Relaxed structures from a DFT study of these cases:
- P in place of one Si atom in the top plane of the Si-terminated C49-TiSi2(021) surface; axes a < c < b
- P in place of one Si atom 0.3 Å below the Si-terminated C49-TiSi2(021) surface; axes a < c < b
- P in place of one Si atom 5.1 Å below the Si-terminated C49-TiSi2(021) surface; axes a < c < b
- P in place of one Si atom 5.4 Å below the Si-terminated C49-TiSi2(021) surface; axes a < c < b

They can include metastable forms, forms that only their symmetry keeps from distorting, and reference structures, such as a clean host or a free molecule. Many lattices were held, and may come from another functional. Learned potentials proposed many of the starting structures, and made any amorphous part.

A slab (1 P, 47 Si and 24 Ti atoms), relaxed in rev-vdW-DF2 with the first 24 atoms held:
72
Lattice="9.3262 0 0 -3.2944 8.7249 0 0 0 25.3" pbc="T T F"
Si 5.663 0.383 5.5
Si 7.674 3.291 5.5
Si 0.358 6.2 5.5
Si 3.088 2.163 5.871
Si 5.099 5.072 5.871
Si -2.217 7.98 5.871
Ti 8.273 0.728 6.526
Ti 0.958 3.636 6.526
Ti 2.968 6.545 6.526
Ti 5.544 2.615 6.798
Ti -1.771 5.523 6.798
Ti 0.239 8.431 6.798
Si 1.403 1.179 7.454
Si 3.414 4.087 7.454
Si 5.425 6.996 7.454
Si 6.144 0.051 7.824
Si 8.154 2.959 7.824
Si 0.839 5.868 7.824
Si 4.296 1.328 8.66
Si 6.307 4.237 8.66
Si -1.009 7.145 8.66
Si 9.037 0.2 9.031
Si 1.721 3.109 9.031
Si 3.732 6.017 9.031
Ti 6.915 1.667 9.7
Ti -0.4 4.575 9.7
Ti 1.61 7.483 9.7
Ti 2.175 0.645 10.007
Ti 4.185 3.555 10.009
Ti 6.195 6.462 10.009
Si 0.05 2.115 10.631
Si 2.059 5.025 10.63
Si 4.069 7.932 10.63
Si 4.781 0.994 10.985
Si 6.79 3.903 10.984
Si -0.525 6.809 10.985
Si 2.962 2.25 11.876
Si 4.972 5.16 11.883
Si -2.343 8.068 11.876
Si 7.672 1.146 12.224
Si 0.354 4.051 12.224
Si 2.364 6.962 12.225
Ti 5.552 2.611 12.842
Ti -1.765 5.517 12.842
Ti 0.247 8.426 12.841
Ti 0.816 1.585 13.134
Ti 2.819 4.488 13.135
Ti 4.839 7.41 13.135
Si 5.996 0.162 13.813
Si 8.007 3.061 13.813
Si 0.682 5.967 13.813
Si 3.502 1.886 14.22
Si 5.517 4.783 14.228
Si -1.811 7.691 14.22
Si 8.952 0.258 14.993
Si 1.637 3.167 14.993
Si 3.623 6.092 14.95
Si 6.273 2.114 15.487
Si -1.046 5.018 15.487
Si 0.97 7.926 15.462
Ti 2.126 0.68 16.002
Ti 4.129 3.616 16.043
Ti 6.118 6.493 16.043
Ti -0.538 2.522 16.244
Ti 1.489 5.435 16.235
Ti 3.484 8.32 16.235
Si 4.689 1.052 17.037
Si 6.712 3.956 17.048
Si -0.611 6.875 17.037
P 3.842 5.941 17.201
Si 9.162 0.137 17.316
Si 1.825 3.014 17.316

A slab (1 P, 47 Si and 24 Ti atoms), relaxed in rev-vdW-DF2 with the first 24 atoms held:
72
Lattice="9.3262 0 0 -3.2944 8.7249 0 0 0 25.3" pbc="T T F"
Si 5.663 0.383 5.5
Si 7.674 3.291 5.5
Si 0.358 6.2 5.5
Si 3.088 2.163 5.871
Si 5.099 5.072 5.871
Si -2.217 7.98 5.871
Ti 8.273 0.728 6.526
Ti 0.958 3.636 6.526
Ti 2.968 6.545 6.526
Ti 5.544 2.615 6.798
Ti -1.771 5.523 6.798
Ti 0.239 8.431 6.798
Si 1.403 1.179 7.454
Si 3.414 4.087 7.454
Si 5.425 6.996 7.454
Si 6.144 0.051 7.824
Si 8.154 2.959 7.824
Si 0.839 5.868 7.824
Si 4.296 1.328 8.66
Si 6.307 4.237 8.66
Si -1.009 7.145 8.66
Si 9.037 0.2 9.031
Si 1.721 3.109 9.031
Si 3.732 6.017 9.031
Ti 6.914 1.666 9.704
Ti -0.4 4.575 9.703
Ti 1.61 7.485 9.704
Ti 2.173 0.644 10.006
Ti 4.187 3.556 10.006
Ti 6.196 6.463 10.01
Si 0.047 2.115 10.628
Si 2.059 5.025 10.628
Si 4.071 7.932 10.632
Si 4.778 0.995 10.988
Si 6.79 3.902 10.988
Si -0.525 6.811 10.988
Si 2.945 2.262 11.852
Si 4.972 5.157 11.879
Si -2.341 8.069 11.879
Si 7.67 1.145 12.226
Si 0.353 4.055 12.222
Si 2.366 6.962 12.226
Ti -1.767 5.52 12.847
Ti 5.547 2.606 12.851
Ti 0.248 8.432 12.85
Ti 0.812 1.589 13.137
Ti 2.821 4.496 13.137
Ti 4.84 7.4 13.137
Si 6.003 0.148 13.811
Si 8.009 3.063 13.81
Si 0.691 5.967 13.809
Si 3.449 1.914 14.172
Si 5.502 4.786 14.228
Si -1.807 7.704 14.228
Si 8.947 0.259 14.993
Si 1.616 3.181 15.005
Si 3.645 6.08 14.993
Si 6.272 2.104 15.47
Si -1.044 5.021 15.478
Si 0.974 7.931 15.47
Ti 2.156 0.704 16.026
Ti 4.124 3.551 16.026
Ti 6.138 6.503 16.023
Ti 3.471 8.346 16.247
Ti -0.549 2.52 16.253
Ti 1.47 5.44 16.253
P 4.694 1.054 16.938
Si 6.693 3.976 17.03
Si -0.628 6.875 17.03
Si 9.154 0.135 17.313
Si 1.814 3.044 17.333
Si 3.835 5.93 17.313

A slab (1 P, 47 Si and 24 Ti atoms), relaxed in rev-vdW-DF2 with the first 24 atoms held:
72
Lattice="9.3262 0 0 -3.2944 8.7249 0 0 0 25.3" pbc="T T F"
Si 5.663 0.383 5.5
Si 7.674 3.291 5.5
Si 0.358 6.2 5.5
Si 3.088 2.163 5.871
Si 5.099 5.072 5.871
Si -2.217 7.98 5.871
Ti 8.273 0.728 6.526
Ti 0.958 3.636 6.526
Ti 2.968 6.545 6.526
Ti 5.544 2.615 6.798
Ti -1.771 5.523 6.798
Ti 0.239 8.431 6.798
Si 1.403 1.179 7.454
Si 3.414 4.087 7.454
Si 5.425 6.996 7.454
Si 6.144 0.051 7.824
Si 8.154 2.959 7.824
Si 0.839 5.868 7.824
Si 4.296 1.328 8.66
Si 6.307 4.237 8.66
Si -1.009 7.145 8.66
Si 9.037 0.2 9.031
Si 1.721 3.109 9.031
Si 3.732 6.017 9.031
Ti 6.923 1.661 9.745
Ti -0.399 4.57 9.703
Ti 1.615 7.484 9.703
Ti 2.174 0.644 10.013
Ti 4.184 3.555 10.013
Ti 6.198 6.464 10.013
Si 0.06 2.12 10.619
Si 2.061 5.022 10.633
Si 4.069 7.92 10.619
Si 4.747 0.993 10.976
Si 6.78 3.933 10.976
Si -0.51 6.8 10.985
Si 2.947 2.252 11.884
Si 4.966 5.172 11.884
Si -2.312 8.046 11.887
P 7.678 1.14 12.235
Si 0.359 4.045 12.226
Si 2.374 6.96 12.226
Ti 5.589 2.584 12.825
Ti -1.757 5.511 12.847
Ti 0.255 8.422 12.847
Ti 0.776 1.569 13.123
Ti 2.824 4.495 13.131
Ti 4.838 7.444 13.123
Si 5.986 0.139 13.83
Si 8.017 3.075 13.829
Si 0.701 5.963 13.82
Si 3.518 1.875 14.216
Si 5.521 4.771 14.217
Si -1.783 7.68 14.232
Si 8.978 0.24 15.021
Si 1.64 3.156 14.981
Si 3.659 6.075 14.981
Si 6.291 2.099 15.469
Si -1.027 5.014 15.496
Si 0.978 7.915 15.496
Ti 2.13 0.685 16.01
Ti 4.134 3.59 16.003
Ti 6.144 6.49 16.01
Ti -0.528 2.507 16.251
Ti 1.488 5.419 16.256
Ti 3.499 8.333 16.251
Si 4.701 1.065 17.041
Si 6.697 3.951 17.041
Si -0.612 6.871 17.056
Si 9.166 0.11 17.335
Si 1.844 3.022 17.306
Si 3.856 5.932 17.306

A slab (1 P, 47 Si and 24 Ti atoms), relaxed in rev-vdW-DF2 with the first 24 atoms held:
72
Lattice="9.3262 0 0 -3.2944 8.7249 0 0 0 25.3" pbc="T T F"
Si 5.663 0.383 5.5
Si 7.674 3.291 5.5
Si 0.358 6.2 5.5
Si 3.088 2.163 5.871
Si 5.099 5.072 5.871
Si -2.217 7.98 5.871
Ti 8.273 0.728 6.526
Ti 0.958 3.636 6.526
Ti 2.968 6.545 6.526
Ti 5.544 2.615 6.798
Ti -1.771 5.523 6.798
Ti 0.239 8.431 6.798
Si 1.403 1.179 7.454
Si 3.414 4.087 7.454
Si 5.425 6.996 7.454
Si 6.144 0.051 7.824
Si 8.154 2.959 7.824
Si 0.839 5.868 7.824
Si 4.296 1.328 8.66
Si 6.307 4.237 8.66
Si -1.009 7.145 8.66
Si 9.037 0.2 9.031
Si 1.721 3.109 9.031
Si 3.732 6.017 9.031
Ti 6.906 1.673 9.69
Ti -0.397 4.566 9.698
Ti 1.62 7.483 9.698
Ti 2.152 0.624 10.037
Ti 4.187 3.553 10.003
Ti 6.208 6.491 10.037
Si 0.04 2.116 10.616
Si 2.065 5.02 10.628
Si 4.066 7.94 10.616
Si 4.783 0.99 10.981
Si 6.795 3.901 10.981
Si -0.467 6.77 10.987
Si 2.971 2.252 11.869
Si 4.974 5.15 11.869
P -2.254 8.006 11.923
Si 7.675 1.141 12.205
Si 0.368 4.033 12.22
Si 2.389 6.956 12.22
Ti 5.569 2.598 12.833
Ti -1.744 5.516 12.834
Ti 0.255 8.408 12.834
Ti 0.824 1.542 13.092
Ti 2.833 4.489 13.123
Ti 4.88 7.41 13.092
Si 6.022 0.143 13.807
Si 8.025 3.04 13.807
Si 0.714 5.954 13.804
Si 3.522 1.865 14.205
Si 5.531 4.771 14.205
Si -1.713 7.632 14.289
Si 8.993 0.231 14.971
Si 1.65 3.145 14.969
Si 3.672 6.071 14.969
Si 6.298 2.094 15.475
Si -1.015 4.989 15.482
Si 1.006 7.912 15.482
Ti 2.146 0.681 16.002
Ti 4.144 3.583 15.992
Ti 6.152 6.477 16.002
Ti -0.515 2.499 16.24
Ti 1.495 5.414 16.229
Ti 3.512 8.325 16.24
Si 4.708 1.049 17.037
Si 6.714 3.949 17.037
Si -0.603 6.865 17.032
Si 9.176 0.104 17.296
Si 1.855 3.022 17.295
Si 3.86 5.922 17.295
